Relaxed point defects in GaSe2 (P-1)

Each is one defect in a periodic cell, named by the atoms that it adds and removes. Nearby atoms may have rearranged, and its site needn't be the most stable one. Unless it was free, the lattice is the bulk crystal's, which may come from another functional.

One Se vacancy (Ga16Se31), relaxed in r2SCAN+rVV10:
47
Lattice="-3.8065 6.7307 -7.505 -8.5654 -2.0752 7.5798 -2.5333 8.6988 7.7751" pbc="T T T"
Se -5.645 7.078 -4.734
Se -2.855 4.545 -2.613
Ga -5.562 8.183 -2.518
Se -9.384 6.504 -0.601
Se -5.541 6.842 -0.599
Se -6.297 11.887 -0.45
Se -0.757 1.689 -0.246
Se -7.701 3.049 0.753
Se -3.88 3.382 0.768
Se -8.828 8.357 0.818
Se -4.819 8.62 0.845
Ga -12.329 6.472 2.125
Ga -3.758 1.901 2.556
Ga -8.424 6.903 2.592
Ga -4.582 7.151 2.647
Ga -7.621 1.68 2.651
Se -5.586 0.274 2.813
Se -10.257 5.226 2.756
Se -6.424 5.488 2.841
Ga -9.215 12.179 2.766
Se -2.568 5.716 2.89
Ga -5.31 12.254 2.879
Se -11.077 10.57 2.958
Se -7.228 10.707 3.053
Se -12.369 7.699 4.44
Se -3.786 2.873 4.834
Se -7.585 2.701 4.937
Se -8.513 7.851 4.873
Ga -10.413 6.281 5.006
Se -4.67 8.025 4.961
Ga -5.59 1.231 5.09
Se -9.3 13.081 5.09
Ga -6.513 6.398 5.166
Ga -2.638 6.615 5.229
Ga -11.15 11.436 5.28
Ga -7.288 11.66 5.331
Ga -9.366 1.092 5.477
Se -10.346 4.957 6.948
Se -6.376 5.014 7.041
Se -10.957 9.968 7.091
Se -7.069 10.234 7.156
Se -9.465 6.702 8.354
Se -5.568 6.836 8.401
Se -13.994 11.544 8.555
Ga -9.284 5.272 10.202
Se -11.909 8.741 10.894
Se -9.349 6.156 12.542

One Se vacancy (Ga16Se31, charge -1, atomic moments summing to 0.7 μB), loosely relaxed in r2SCAN+rVV10:
47
Lattice="-3.8065 6.7307 -7.505 -8.5654 -2.0752 7.5798 -2.5333 8.6988 7.7751" pbc="T T T"
Se -5.507 7.265 -4.717
Se -2.837 4.467 -2.616
Ga -5.482 8.26 -2.503
Se -9.28 6.481 -0.599
Se -5.523 6.755 -0.648
Se -6.356 12.014 -0.396
Se -3.725 3.32 0.732
Se -7.67 3.129 0.757
Se -4.898 8.496 0.836
Se -8.819 8.272 0.883
Ga -12.328 7.219 1.781
Ga -7.593 1.726 2.617
Ga -3.674 1.876 2.587
Ga -4.627 7.026 2.641
Ga -8.51 6.75 2.678
Se -5.577 0.295 2.801
Ga -9.234 12.192 2.779
Ga -5.321 12.335 2.83
Se -10.368 5.269 2.883
Se -6.45 5.384 2.886
Se -2.579 5.636 2.937
Se -11.044 10.502 2.96
Se -7.23 10.741 2.995
Se -7.632 2.61 4.943
Se -3.8 2.878 4.871
Se -8.508 7.829 4.906
Se -4.695 8.026 4.891
Ga -5.59 1.241 5.076
Ga -10.506 6.304 5.085
Se -9.296 13.041 5.103
Ga -6.529 6.387 5.174
Ga -2.656 6.663 5.228
Se -12.328 7.838 5.201
Ga -9.403 0.881 5.287
Ga -11.135 11.376 5.285
Ga -7.273 11.611 5.314
Se -9.143 -0.702 6.924
Se -10.237 4.809 6.935
Se -6.377 5.032 7.08
Se -11.047 9.993 7.166
Se -7.063 10.195 7.154
Se -9.611 6.593 8.387
Se -5.671 6.887 8.448
Se -14.093 11.714 8.588
Ga -9.279 5.159 10.213
Se -11.933 8.776 10.635
Se -9.314 6.126 12.495

One Se vacancy (Ga16Se31), relaxed in HSE06:
47
Lattice="-3.8065 6.7307 -7.505 -8.5654 -2.0752 7.5798 -2.5333 8.6988 7.7751" pbc="T T T"
Se -5.647 7.083 -4.73
Se -2.85 4.53 -2.596
Ga -5.558 8.192 -2.523
Se -9.369 6.516 -0.598
Se -5.529 6.864 -0.6
Se -6.298 11.902 -0.449
Se -0.759 1.688 -0.24
Se -7.708 3.033 0.753
Se -3.876 3.366 0.764
Se -8.83 8.35 0.819
Se -4.81 8.61 0.846
Ga -12.338 6.473 2.124
Ga -3.762 1.892 2.555
Ga -8.424 6.9 2.591
Ga -4.589 7.146 2.649
Ga -7.625 1.671 2.652
Se -5.592 0.275 2.821
Se -10.265 5.24 2.752
Se -6.43 5.49 2.849
Ga -9.22 12.174 2.763
Se -2.576 5.727 2.891
Ga -5.308 12.251 2.894
Se -11.083 10.573 2.956
Se -7.233 10.717 3.057
Se -12.365 7.697 4.423
Se -3.783 2.87 4.824
Se -7.573 2.702 4.926
Se -8.513 7.844 4.867
Ga -10.415 6.287 5.002
Se -4.664 8.017 4.958
Ga -5.586 1.234 5.091
Se -9.299 13.076 5.078
Ga -6.513 6.403 5.164
Ga -2.636 6.618 5.225
Ga -11.147 11.439 5.274
Ga -7.292 11.663 5.333
Ga -9.354 1.106 5.492
Se -10.349 4.976 6.948
Se -6.381 5.028 7.041
Se -10.965 9.983 7.09
Se -7.067 10.243 7.157
Se -9.464 6.687 8.351
Se -5.566 6.82 8.394
Se -13.991 11.522 8.559
Ga -9.286 5.267 10.202
Se -11.912 8.744 10.922
Se -9.344 6.148 12.535

One Se vacancy (Ga16Se31, charge -1, atomic moments summing to 0.6 μB), relaxed in HSE06:
47
Lattice="-3.8065 6.7307 -7.505 -8.5654 -2.0752 7.5798 -2.5333 8.6988 7.7751" pbc="T T T"
Se -5.54 7.258 -4.696
Se -2.856 4.492 -2.633
Ga -5.479 8.283 -2.464
Se -0.746 1.44 -0.575
Se -9.353 6.506 -0.588
Se -5.554 6.823 -0.621
Se -6.327 11.959 -0.414
Se -3.821 3.329 0.739
Se -7.711 3.102 0.76
Se -8.741 8.304 0.847
Se -4.748 8.519 0.837
Ga -12.343 6.796 1.787
Ga -7.601 1.714 2.629
Ga -3.717 1.9 2.586
Ga -8.481 6.825 2.644
Ga -4.604 7.043 2.627
Se -5.584 0.3 2.825
Se -10.362 5.308 2.841
Ga -9.24 12.159 2.768
Ga -5.33 12.292 2.84
Se -6.451 5.425 2.881
Se -2.56 5.649 2.922
Se -11.061 10.507 2.977
Se -7.235 10.721 3.025
Se -7.624 2.647 4.93
Se -3.804 2.883 4.85
Se -8.496 7.822 4.898
Se -4.667 7.991 4.904
Ga -5.593 1.245 5.106
Ga -10.5 6.324 5.089
Se -12.324 7.846 5.054
Se -9.307 13.053 5.071
Ga -6.52 6.387 5.176
Ga -2.641 6.617 5.219
Ga -9.4 0.976 5.341
Ga -11.143 11.396 5.285
Ga -7.294 11.636 5.318
Se -10.238 4.865 6.941
Se -6.361 5.031 7.072
Se -11.034 9.999 7.153
Se -7.126 10.226 7.159
Se -9.471 6.61 8.366
Se -5.592 6.842 8.426
Se -14.068 11.63 8.565
Ga -9.276 5.187 10.208
Se -11.928 8.774 10.736
Se -9.329 6.118 12.508

One Se vacancy (Ga16Se31, charge -2), relaxed in HSE06:
47
Lattice="-3.8065 6.7307 -7.505 -8.5654 -2.0752 7.5798 -2.5333 8.6988 7.7751" pbc="T T T"
Se -5.569 7.196 -4.7
Se -2.886 4.553 -2.65
Ga -5.46 8.176 -2.482
Se -5.537 6.696 -0.642
Se -6.289 11.969 -0.395
Se -10.02 7.175 -0.209
Se -7.635 3.089 0.662
Se -3.71 3.234 0.793
Se -4.693 8.38 0.806
Se -8.337 8.428 0.94
Ga -7.635 1.747 2.558
Ga -4.579 6.94 2.628
Ga -3.738 1.795 2.667
Ga -8.423 6.843 2.655
Se -10.327 5.43 2.819
Ga -9.233 12.087 2.779
Ga -5.36 12.381 2.812
Se -6.414 5.352 2.901
Se -2.526 5.549 2.927
Se -5.676 0.307 2.964
Se -11.031 10.412 2.956
Se -7.187 10.736 3.047
Se -7.777 2.791 4.766
Se -3.799 2.843 4.909
Se -4.627 7.946 4.879
Se -8.428 7.812 4.957
Ga -10.463 6.32 5.066
Se -9.322 12.985 5.088
Ga -9.443 0.996 5.198
Ga -5.761 1.431 5.211
Ga -6.487 6.343 5.176
Ga -2.612 6.57 5.199
Se -12.342 7.788 5.219
Ga -11.141 11.309 5.258
Ga -7.262 11.641 5.342
Se -9.129 -0.634 6.76
Se -10.178 4.832 6.917
Se -6.33 4.984 7.074
Se -11.01 9.948 7.143
Se -7.014 10.183 7.143
Se -9.448 6.546 8.394
Se -5.577 6.785 8.45
Se -14.093 11.711 8.535
Ga -8.854 0.653 9.141
Ga -9.255 5.092 10.205
Se -11.983 8.826 10.578
Se -9.3 6.051 12.49

One interstitial Se atom (Ga16Se33), loosely relaxed in r2SCAN+rVV10:
49
Lattice="-3.8065 6.7307 -7.505 -8.5654 -2.0752 7.5798 -2.5333 8.6988 7.7751" pbc="T T T"
Se -5.544 7.144 -4.66
Se -2.922 4.516 -2.71
Ga -5.607 8.149 -2.38
Se -0.857 1.565 -0.729
Se -9.283 6.286 -0.608
Se -5.478 6.704 -0.536
Se -6.345 12.035 -0.405
Se -7.633 3.073 0.722
Se -3.762 3.254 0.731
Se -8.595 8.197 0.773
Se -5.026 8.524 0.966
Ga -7.528 1.621 2.536
Ga -3.757 1.884 2.611
Ga -8.342 6.844 2.645
Ga -12.257 6.617 2.656
Ga -4.529 7.069 2.737
Se -5.52 0.183 2.78
Ga -9.186 12.11 2.797
Ga -5.373 12.326 2.766
Se -10.21 5.245 3.021
Se -6.369 5.408 2.98
Se -7.192 10.676 2.969
Se -2.579 5.622 3.116
Se -10.914 10.37 3.105
Se -7.576 2.539 4.829
Se -12.419 7.784 4.82
Se -3.845 2.765 4.928
Se -8.403 7.935 4.897
Se -4.622 8.082 4.988
Ga -9.49 1.003 5.052
Ga -5.617 1.036 5.092
Se -9.244 13.021 5.095
Ga -6.424 6.437 5.24
Ga -10.308 6.474 5.162
Ga -2.488 6.773 5.281
Ga -11.208 11.498 5.309
Ga -7.269 11.556 5.296
Se -6.439 5.047 7.106
Se -10.998 10.001 7.111
Se -7.108 10.138 7.148
Se -10.823 5.429 7.215
Se -9.539 3.168 7.607
Se -8.137 1.084 8.112
Se -5.639 6.831 8.497
Se -14.067 11.722 8.56
Se -9.426 6.672 8.698
Ga -9.117 4.483 9.571
Se -11.964 8.769 10.535
Se -9.252 6.255 12.667

One interstitial Se atom (Ga16Se33, charge -1, atomic moments summing to 0.7 μB), loosely relaxed in r2SCAN+rVV10:
49
Lattice="-3.8065 6.7307 -7.505 -8.5654 -2.0752 7.5798 -2.5333 8.6988 7.7751" pbc="T T T"
Se -5.886 7.155 -4.89
Se -3.095 4.54 -2.716
Ga -5.943 7.796 -2.554
Se -4.348 9.521 -2.558
Se -5.642 6.526 -0.575
Se -9.519 6.499 -0.504
Se -5.592 11.903 -0.53
Se -0.924 1.825 -0.443
Se -4.371 3.19 0.627
Se -8.112 3.136 0.749
Se -4.843 8.345 0.785
Se -8.512 8.074 0.991
Ga -3.992 1.812 2.5
Ga -7.869 1.706 2.585
Ga -4.45 6.955 2.618
Ga -9.207 12.398 2.68
Se -5.909 0.281 2.841
Se -6.086 5.129 2.814
Se -2.33 5.712 2.802
Ga -8.17 6.596 2.843
Ga -11.709 7.551 2.83
Ga -5.549 12.301 2.782
Se -7.398 10.702 2.875
Se -10.39 5.417 2.971
Se -10.148 8.73 4.314
Se -4.038 2.712 4.827
Se -7.903 2.695 4.865
Se -4.356 7.858 4.936
Se -9.248 13.122 5.028
Ga -2.379 6.531 5.122
Se -7.746 7.291 5.123
Ga -11.172 11.63 5.078
Ga -9.681 1.023 5.176
Ga -5.92 1.235 5.173
Ga -5.91 5.891 5.16
Ga -10.545 6.503 5.22
Ga -7.394 11.507 5.204
Se -10.77 10.09 6.807
Se -7.106 9.982 6.941
Se -10.165 5.067 7.026
Se -5.33 4.743 7.104
Se -5.335 6.898 8.228
Se -8.691 1.692 8.292
Se -9.606 6.994 8.338
Se -14.103 11.69 8.506
Se -7.418 4.315 10.17
Ga -9.433 5.642 10.213
Se -12.188 8.734 10.642
Se -9.348 6.307 12.604

One interstitial Se atom (Ga16Se33), relaxed in HSE06:
49
Lattice="-3.8065 6.7307 -7.505 -8.5654 -2.0752 7.5798 -2.5333 8.6988 7.7751" pbc="T T T"
Se -5.548 7.152 -4.656
Se -2.918 4.513 -2.722
Ga -5.603 8.155 -2.379
Se -0.851 1.594 -0.712
Se -9.291 6.324 -0.59
Se -5.469 6.728 -0.532
Se -6.342 12.049 -0.408
Se -7.642 3.055 0.72
Se -3.785 3.243 0.733
Se -8.601 8.189 0.774
Se -5.005 8.512 0.97
Ga -7.532 1.611 2.537
Ga -3.764 1.873 2.606
Ga -8.349 6.849 2.65
Ga -12.264 6.621 2.663
Ga -4.521 7.067 2.743
Se -5.525 0.181 2.786
Ga -9.192 12.102 2.801
Ga -5.379 12.317 2.76
Se -10.221 5.26 3.022
Se -6.376 5.426 2.979
Se -7.199 10.671 2.977
Se -2.579 5.619 3.115
Se -10.921 10.369 3.111
Se -7.575 2.529 4.827
Se -12.4 7.771 4.824
Se -3.842 2.761 4.913
Se -8.391 7.928 4.901
Ga -9.491 1.006 5.05
Se -4.613 8.08 4.99
Ga -5.616 1.041 5.091
Se -9.252 13.017 5.091
Ga -6.413 6.439 5.239
Ga -10.292 6.471 5.161
Ga -2.477 6.778 5.273
Ga -11.223 11.504 5.31
Ga -7.273 11.567 5.293
Se -6.413 5.049 7.101
Se -10.997 10.008 7.108
Se -7.113 10.157 7.146
Se -10.786 5.405 7.205
Se -9.537 3.16 7.596
Se -8.164 1.094 8.123
Se -5.639 6.811 8.494
Se -14.064 11.709 8.553
Se -9.439 6.653 8.692
Ga -9.121 4.473 9.57
Se -11.968 8.766 10.543
Se -9.254 6.263 12.66

One interstitial Se atom (Ga16Se33, charge -2), loosely relaxed in HSE06:
49
Lattice="-3.8065 6.7307 -7.505 -8.5654 -2.0752 7.5798 -2.5333 8.6988 7.7751" pbc="T T T"
Se -5.648 7.556 -4.566
Se -6.474 4.391 -2.671
Se -2.722 4.495 -2.56
Ga -5.613 8.486 -2.285
Se -5.549 6.836 -0.616
Se -1.027 1.316 -0.493
Se -9.46 6.661 -0.395
Se -6.416 12.218 -0.222
Se -3.941 3.559 0.837
Se -8.462 8.441 0.859
Se -4.671 8.473 0.88
Se -7.833 3.276 0.974
Se -5.658 13.846 1.322
Ga -12.559 6.775 1.704
Ga -7.724 1.69 2.7
Ga -8.577 7.088 2.746
Ga -3.839 2.215 2.754
Se -10.616 5.71 2.829
Ga -4.747 7.113 2.777
Ga -9.034 12.052 2.844
Se -5.567 0.513 2.871
Ga -5.115 12.195 2.915
Se -6.654 5.519 2.994
Se -7.036 10.65 3.142
Se -10.63 10.238 3.216
Se -2.718 5.795 3.374
Se -7.707 2.642 4.987
Se -5.038 8.117 5
Se -3.947 3.014 5.072
Se -8.641 7.936 5.055
Ga -5.689 1.296 5.204
Ga -10.715 6.591 5.163
Ga -6.736 6.404 5.303
Se -12.519 8.101 5.311
Ga -10.798 11.402 5.355
Ga -7.101 11.633 5.392
Ga -2.885 7.009 5.516
Ga -9.44 1.506 6.339
Se -10.364 4.873 6.742
Se -6.38 4.988 7.124
Se -11.179 10.241 7.326
Se -7.229 10.38 7.361
Se -9.463 6.247 8.425
Se -8.748 2.341 8.499
Se -5.74 6.759 8.575
Ga -9.112 4.526 10.004
Se -11.864 8.657 10.386
Se -8.507 6.152 11.772
Se -10.179 6.959 13.293

One interstitial Se atom (Ga16Se33, charge -1, atomic moments summing to 0.7 μB), loosely relaxed in HSE06:
49
Lattice="-3.8065 6.7307 -7.505 -8.5654 -2.0752 7.5798 -2.5333 8.6988 7.7751" pbc="T T T"
Se -5.905 7.13 -4.884
Se -3.091 4.527 -2.715
Ga -5.932 7.803 -2.562
Se -4.337 9.531 -2.564
Se -5.652 6.532 -0.58
Se -9.504 6.504 -0.496
Se -5.583 11.923 -0.529
Se -0.919 1.844 -0.431
Se -4.379 3.171 0.633
Se -8.155 3.113 0.739
Se -4.846 8.328 0.769
Se -8.503 8.08 0.977
Ga -3.997 1.797 2.504
Ga -7.87 1.7 2.586
Ga -4.458 6.94 2.606
Se -11.22 11.026 2.681
Ga -9.211 12.395 2.682
Se -6.11 5.134 2.817
Se -2.324 5.73 2.802
Ga -8.183 6.615 2.842
Ga -11.707 7.537 2.824
Ga -5.54 12.295 2.791
Se -5.922 0.279 2.851
Se -7.4 10.717 2.88
Se -10.383 5.421 2.978
Se -10.167 8.73 4.315
Se -4.036 2.707 4.817
Se -7.892 2.681 4.857
Se -4.351 7.841 4.918
Se -9.25 13.118 5.027
Ga -2.365 6.542 5.115
Se -7.752 7.316 5.107
Ga -11.166 11.613 5.078
Ga -9.674 1.027 5.182
Ga -5.911 1.231 5.174
Ga -5.922 5.9 5.154
Ga -10.545 6.51 5.221
Ga -7.399 11.511 5.207
Se -10.797 10.094 6.832
Se -7.119 9.994 6.944
Se -10.163 5.097 7.039
Se -5.296 4.764 7.095
Se -5.306 6.879 8.221
Se -8.695 1.692 8.29
Se -9.617 7.003 8.348
Se -14.102 11.679 8.51
Ga -9.416 5.641 10.211
Se -12.184 8.735 10.656
Se -9.329 6.308 12.598

Se in place of one Ga atom (Ga15Se33, charge +2, atomic moments summing to 0.7 μB), loosely relaxed in r2SCAN+rVV10:
48
Lattice="-3.8065 6.7307 -7.505 -8.5654 -2.0752 7.5798 -2.5333 8.6988 7.7751" pbc="T T T"
Se -5.477 7.191 -4.559
Se -3.056 4.719 -2.785
Ga -5.304 8.285 -2.329
Se -1.136 1.662 -1.098
Se -4.627 6.789 -0.549
Se -9.592 6.51 -0.386
Se -6.371 11.844 -0.403
Se -7.748 3.32 0.696
Se -4.155 3.208 0.822
Se -6.097 13.898 0.805
Se -8.495 8.248 0.868
Se -4.493 8.587 0.941
Se -12.18 6.432 1.961
Ga -7.559 1.888 2.536
Ga -3.746 1.81 2.731
Ga -8.293 6.795 2.686
Ga -4.44 7.024 2.688
Ga -5.553 12.569 2.651
Ga -9.341 12.083 2.754
Se -5.681 0.274 2.869
Se -6.238 5.411 2.89
Se -2.483 5.513 2.875
Se -7.272 10.785 2.922
Se -11.072 10.373 3
Se -9.894 5.08 3.164
Ga -9.613 1.204 4.833
Se -7.647 2.689 4.861
Se -8.298 7.932 4.936
Se -3.769 2.671 5.041
Se -4.494 7.933 4.97
Se -9.365 13.118 5.006
Ga -10.273 6.436 5.116
Ga -6.403 6.409 5.124
Ga -5.736 1.131 5.21
Ga -2.547 6.426 5.177
Ga -7.335 11.711 5.232
Se -12.168 7.867 5.323
Ga -11.127 11.417 5.27
Se -9.738 4.947 7.012
Se -6.397 4.93 6.994
Se -7.212 10.197 7.076
Se -10.942 10.099 7.195
Se -9.423 1.266 8.089
Se -6.119 6.754 8.412
Se -9.541 6.641 8.538
Ga -9.242 5.074 10.327
Se -12.09 9.085 10.32
Se -9.354 6.06 12.575

Se in place of one Ga atom (Ga15Se33, charge +3), loosely relaxed in r2SCAN+rVV10:
48
Lattice="-3.8065 6.7307 -7.505 -8.5654 -2.0752 7.5798 -2.5333 8.6988 7.7751" pbc="T T T"
Se -5.352 7.565 -4.738
Se -2.989 4.596 -2.792
Ga -5.517 8.15 -2.27
Se -0.991 1.689 -0.827
Se -9.468 6.447 -0.478
Se -5.266 6.648 -0.501
Se -6.411 11.852 -0.492
Se -7.568 3.27 0.726
Se -4.199 3.256 0.708
Se -4.621 8.565 0.786
Se -8.64 8.237 0.885
Se -6.177 13.772 0.867
Ga -7.571 1.836 2.583
Ga -8.408 6.711 2.643
Ga -4.527 7.176 2.648
Ga -3.799 1.872 2.698
Ga -5.5 12.411 2.673
Se -2.552 5.728 2.83
Ga -9.287 12.017 2.78
Se -5.628 0.274 2.851
Se -6.241 5.448 2.871
Se -12.82 7.632 2.854
Se -7.265 10.654 2.908
Se -9.999 4.996 3.029
Se -11.142 10.437 3.05
Ga -9.558 1.074 4.896
Se -7.644 2.638 4.889
Se -8.367 7.837 4.923
Se -3.792 2.766 4.973
Se -4.564 8.052 4.955
Se -9.289 13.098 5.008
Ga -10.148 6.107 5.112
Ga -6.403 6.444 5.087
Ga -2.622 6.553 5.148
Ga -5.692 1.138 5.198
Ga -7.299 11.628 5.184
Ga -11.137 11.475 5.317
Se -12.12 7.551 5.371
Se -6.163 4.968 6.987
Se -9.404 4.88 7.1
Se -7.048 10.155 7.052
Se -10.743 10.106 7.176
Se -9.981 1.486 7.982
Se -5.994 6.742 8.433
Se -9.318 6.722 8.485
Ga -9.261 5.23 10.345
Se -12.013 8.959 10.336
Se -9.358 6.129 12.641

Se in place of one Ga atom (Ga15Se33, charge +2, atomic moments summing to 0.7 μB), loosely relaxed in HSE06:
48
Lattice="-3.8065 6.7307 -7.505 -8.5654 -2.0752 7.5798 -2.5333 8.6988 7.7751" pbc="T T T"
Se -5.459 7.239 -4.554
Se -3.04 4.696 -2.813
Ga -5.283 8.322 -2.314
Se -1.166 1.643 -1.102
Se -4.528 6.814 -0.574
Se -9.563 6.506 -0.408
Se -6.397 11.855 -0.404
Se -7.702 3.316 0.701
Se -4.16 3.224 0.806
Se -6.089 13.879 0.811
Se -8.511 8.222 0.868
Se -4.404 8.584 0.936
Se -12.242 6.416 1.981
Ga -7.554 1.892 2.539
Ga -5.535 12.545 2.636
Ga -3.751 1.841 2.726
Ga -8.313 6.771 2.685
Ga -4.441 7.023 2.691
Ga -9.351 12.08 2.743
Se -5.666 0.296 2.867
Se -6.239 5.414 2.901
Se -2.489 5.527 2.887
Se -7.279 10.791 2.906
Se -11.083 10.384 3.025
Se -9.902 5.062 3.186
Ga -9.599 1.188 4.83
Se -7.634 2.673 4.86
Se -8.293 7.935 4.916
Se -3.755 2.678 5.027
Se -4.504 7.929 4.97
Se -9.349 13.113 4.986
Ga -10.264 6.436 5.111
Ga -6.418 6.412 5.127
Ga -5.716 1.134 5.207
Ga -2.56 6.436 5.187
Ga -7.33 11.711 5.207
Ga -11.126 11.429 5.282
Se -12.135 7.881 5.362
Se -9.703 4.948 7.016
Se -6.519 4.928 6.991
Se -7.18 10.222 7.068
Se -10.896 10.121 7.201
Se -9.502 1.217 8.112
Se -6.268 6.724 8.424
Se -9.572 6.624 8.539
Ga -9.245 5.078 10.34
Se -12.067 9.074 10.319
Se -9.355 6.063 12.58

Se in place of one Ga atom (Ga15Se33, charge +1), relaxed in HSE06:
48
Lattice="-3.8065 6.7307 -7.505 -8.5654 -2.0752 7.5798 -2.5333 8.6988 7.7751" pbc="T T T"
Se -5.657 7.188 -4.534
Se -3.079 4.687 -2.824
Ga -5.43 8.27 -2.316
Se -0.971 1.722 -1.036
Se -9.369 6.493 -0.517
Se -5.145 6.761 -0.522
Se -6.59 11.842 -0.479
Se -7.879 3.264 0.654
Se -3.978 3.297 0.76
Se -6.325 13.782 0.826
Se -8.497 8.237 0.851
Se -4.464 8.557 0.872
Se -12.204 6.249 2.091
Ga -7.601 1.902 2.506
Ga -3.788 1.935 2.645
Ga -8.304 6.801 2.681
Ga -4.445 7.094 2.662
Ga -5.587 12.482 2.658
Se -5.703 0.358 2.841
Ga -9.349 12.039 2.82
Se -6.219 5.464 2.922
Se -2.487 5.588 2.881
Se -7.306 10.73 2.947
Se -11.098 10.358 3.015
Se -9.795 5.024 3.209
Se -7.646 2.713 4.84
Ga -9.608 1.218 4.865
Se -3.811 2.798 4.948
Se -8.331 7.966 4.921
Se -4.498 8.061 4.946
Se -9.401 13.044 5.04
Ga -6.389 6.543 5.095
Ga -5.707 1.204 5.168
Ga -10.222 6.35 5.161
Ga -2.596 6.519 5.157
Ga -11.161 11.336 5.313
Ga -7.343 11.667 5.274
Se -12.157 7.73 5.368
Se -9.334 4.984 7.044
Se -6.245 5.053 6.996
Se -7.298 10.244 7.125
Se -11.204 10.029 7.227
Se -8.959 1.214 8.2
Se -6.068 6.778 8.474
Se -9.287 6.685 8.569
Ga -9.227 5.107 10.35
Se -12.108 9.054 10.351
Se -9.342 6.068 12.599

Se in place of one Ga atom (Ga15Se33, charge -1), loosely relaxed in HSE06:
48
Lattice="-3.8065 6.7307 -7.505 -8.5654 -2.0752 7.5798 -2.5333 8.6988 7.7751" pbc="T T T"
Se -5.729 7.007 -4.578
Se -2.988 4.577 -2.758
Ga -5.571 8.079 -2.439
Se -0.911 1.692 -0.743
Se -9.19 6.462 -0.631
Se -5.472 6.672 -0.544
Se -6.354 11.931 -0.428
Se -7.765 3.14 0.721
Se -3.894 3.256 0.788
Se -8.454 8.239 0.771
Se -4.671 8.426 0.838
Se -5.621 13.777 0.889
Ga -7.64 1.687 2.532
Se -11.843 7.322 2.485
Ga -3.713 1.766 2.597
Ga -8.384 6.862 2.666
Ga -4.591 7.017 2.67
Ga -5.501 12.358 2.723
Se -5.698 0.241 2.782
Ga -9.318 12.251 2.819
Se -10.315 5.393 2.856
Se -2.556 5.624 2.932
Se -6.411 5.399 2.964
Se -11.12 10.588 3.002
Se -7.342 10.752 2.993
Se -7.704 2.602 4.826
Se -3.836 2.803 4.859
Se -8.493 7.837 4.931
Se -4.661 7.995 4.949
Ga -9.591 1.017 4.983
Ga -5.653 1.191 5.058
Se -9.374 13.051 5.143
Ga -10.461 6.297 5.214
Ga -6.52 6.395 5.231
Ga -2.662 6.575 5.208
Ga -11.208 11.416 5.315
Ga -7.362 11.644 5.306
Se -12.394 7.684 5.383
Se -10.115 4.788 6.99
Se -6.338 5.04 7.112
Se -7.155 10.204 7.127
Se -11.121 10.019 7.178
Se -8.16 1.279 7.87
Se -9.454 6.606 8.38
Se -5.602 6.879 8.442
Ga -9.331 5.233 10.256
Se -12.084 8.815 10.475
Se -9.404 6.136 12.562

Se in place of one Ga atom (Ga15Se33, charge -2, atomic moments summing to 0.6 μB), relaxed in HSE06:
48
Lattice="-3.8065 6.7307 -7.505 -8.5654 -2.0752 7.5798 -2.5333 8.6988 7.7751" pbc="T T T"
Se -5.638 7.015 -4.593
Se -2.936 4.532 -2.692
Se -6.778 4.411 -2.576
Ga -5.501 8.091 -2.447
Se -0.832 1.564 -0.859
Se -9.407 6.529 -0.562
Se -5.547 6.686 -0.543
Se -6.302 11.994 -0.398
Se -7.691 3.144 0.683
Se -3.854 3.187 0.756
Se -8.571 8.205 0.895
Se -4.724 8.418 0.854
Ga -7.599 1.71 2.505
Se -12.345 7.793 2.456
Ga -3.667 1.727 2.594
Ga -8.489 6.696 2.693
Ga -4.568 6.983 2.659
Ga -5.455 12.436 2.747
Se -5.661 0.236 2.793
Ga -9.274 12.401 2.837
Se -6.364 5.366 2.949
Se -2.507 5.629 2.939
Se -10.141 5.045 3.035
Se -11.006 10.682 2.989
Se -7.323 10.849 2.968
Se -7.691 2.587 4.787
Se -3.795 2.787 4.847
Ga -9.545 0.939 4.925
Se -8.495 7.776 4.935
Se -4.653 7.983 4.919
Ga -5.646 1.21 5.074
Ga -10.441 6.153 5.149
Ga -6.519 6.374 5.2
Ga -2.637 6.595 5.208
Ga -11.148 11.468 5.303
Ga -7.333 11.638 5.309
Se -12.3 7.636 5.409
Se -10.112 4.773 7.058
Se -6.298 5.069 7.122
Se -11.075 10.035 7.138
Se -7.187 10.157 7.103
Se -8.595 1.459 7.792
Se -9.485 6.624 8.405
Se -5.56 6.947 8.396
Se -14.138 11.783 8.492
Ga -9.281 5.237 10.259
Se -12.059 8.847 10.383
Se -9.374 6.15 12.562

Se in place of one Ga atom (Ga15Se33, charge -3), loosely relaxed in HSE06:
48
Lattice="-3.8065 6.7307 -7.505 -8.5654 -2.0752 7.5798 -2.5333 8.6988 7.7751" pbc="T T T"
Se -5.606 7.031 -4.629
Se -6.732 4.402 -2.587
Se -2.921 4.437 -2.628
Ga -5.491 8.035 -2.452
Se -9.293 6.384 -0.629
Se -5.51 6.625 -0.556
Se -6.299 12.041 -0.379
Se -3.839 3.113 0.719
Se -7.702 3.173 0.681
Se -8.433 7.972 0.893
Se -4.67 8.334 0.859
Ga -7.59 1.745 2.513
Ga -3.682 1.695 2.596
Ga -4.581 6.848 2.649
Ga -9.823 7.182 2.62
Se -12.164 7.856 2.573
Se -5.678 0.231 2.791
Ga -5.425 12.426 2.792
Ga -9.226 12.518 2.776
Se -10.972 10.817 2.935
Se -7.332 10.874 2.917
Se -6.206 5.175 2.968
Se -2.417 5.643 2.985
Se -10.022 4.847 3.153
Se -7.674 2.578 4.807
Se -3.771 2.724 4.861
Se -8.688 7.774 4.873
Se -4.693 8.003 4.854
Ga -9.492 0.889 4.973
Ga -6.65 6.397 4.962
Ga -5.663 1.176 5.107
Ga -10.407 5.954 5.243
Ga -2.686 6.642 5.225
Ga -11.133 11.502 5.28
Ga -7.34 11.562 5.284
Se -12.233 7.511 5.419
Se -9.242 -0.461 6.831
Se -6.345 5.225 7.011
Se -11.064 10.065 7.116
Se -7.214 10.082 7.081
Se -10.048 4.706 7.208
Se -8.522 1.602 7.792
Se -5.541 7.043 8.315
Se -9.51 6.67 8.43
Se -14.113 11.799 8.56
Ga -9.288 5.306 10.296
Se -12.027 8.844 10.405
Se -9.376 6.181 12.599
